Relaxed point defects in Hf10Ta6C15 (Im-3m)

Each is one defect in a periodic cell, named by the atoms that it adds and removes. Nearby atoms may have rearranged, and its site needn't be the most stable one. Unless it was free, the lattice is the bulk crystal's, which may come from another functional.

One C vacancy (C29Hf20Ta12), relaxed in r2SCAN:
61
Lattice="0 0 -9.1256 0 9.1256 0 9.1256 0 0" pbc="T T T"
Hf 2.365 0.008 -9.118
Hf 6.761 0.008 -9.118
C 2.285 2.301 -9.119
C 6.841 2.301 -9.119
Ta 2.251 4.556 -9.117
Ta 6.874 4.556 -9.117
C 4.563 2.269 -6.857
C 2.25 4.557 -6.866
Hf 4.563 4.58 -6.939
C 6.876 4.557 -6.866
Ta 0 4.688 -6.853
C 4.563 6.859 -6.86
C 2.285 0.007 -6.824
C 6.841 0.007 -6.824
Hf 2.345 2.276 -6.849
Hf 6.78 2.276 -6.849
C 0 6.819 -6.823
Hf 2.305 6.849 -6.845
Hf 6.821 6.849 -6.845
Hf 0 9.044 -6.77
Ta 4.563 9.105 -6.844
Ta 2.251 0.008 -4.569
Ta 6.874 0.008 -4.569
C 2.25 2.26 -4.569
C 6.876 2.26 -4.569
C 0 4.551 -4.574
Hf 2.181 4.551 -4.575
Hf 6.944 4.551 -4.575
C 2.268 6.861 -4.559
Hf 4.563 6.938 -4.56
C 6.857 6.861 -4.559
C 0 9.119 -4.559
C 4.563 9.123 -4.56
Hf 4.563 2.187 -4.546
Ta 0 6.848 -4.546
Ta 0 2.273 -4.438
Hf 0 9.103 -2.359
C 0 2.302 -2.307
Hf 2.305 2.281 -2.277
C 4.563 2.265 -2.267
Hf 6.821 2.281 -2.277
Ta 0 4.579 -2.278
C 2.268 4.567 -2.265
C 6.857 4.567 -2.265
C 0 6.823 -2.302
Hf 2.288 6.842 -2.284
Hf 6.837 6.842 -2.284
C 4.563 6.863 -2.262
C 2.307 9.118 -2.299
Ta 4.563 9.119 -2.279
C 6.819 9.118 -2.299
Hf 4.563 4.566 -2.187
Hf 0 2.356 -0.082
Ta 4.563 2.281 -0.02
C 0 4.566 -0.006
C 4.563 4.565 -0.003
Hf 0 6.766 -0.023
C 2.307 6.827 -0.008
Ta 4.563 6.847 -0.006
C 6.819 6.827 -0.008
C 4.563 9.122 -0.003
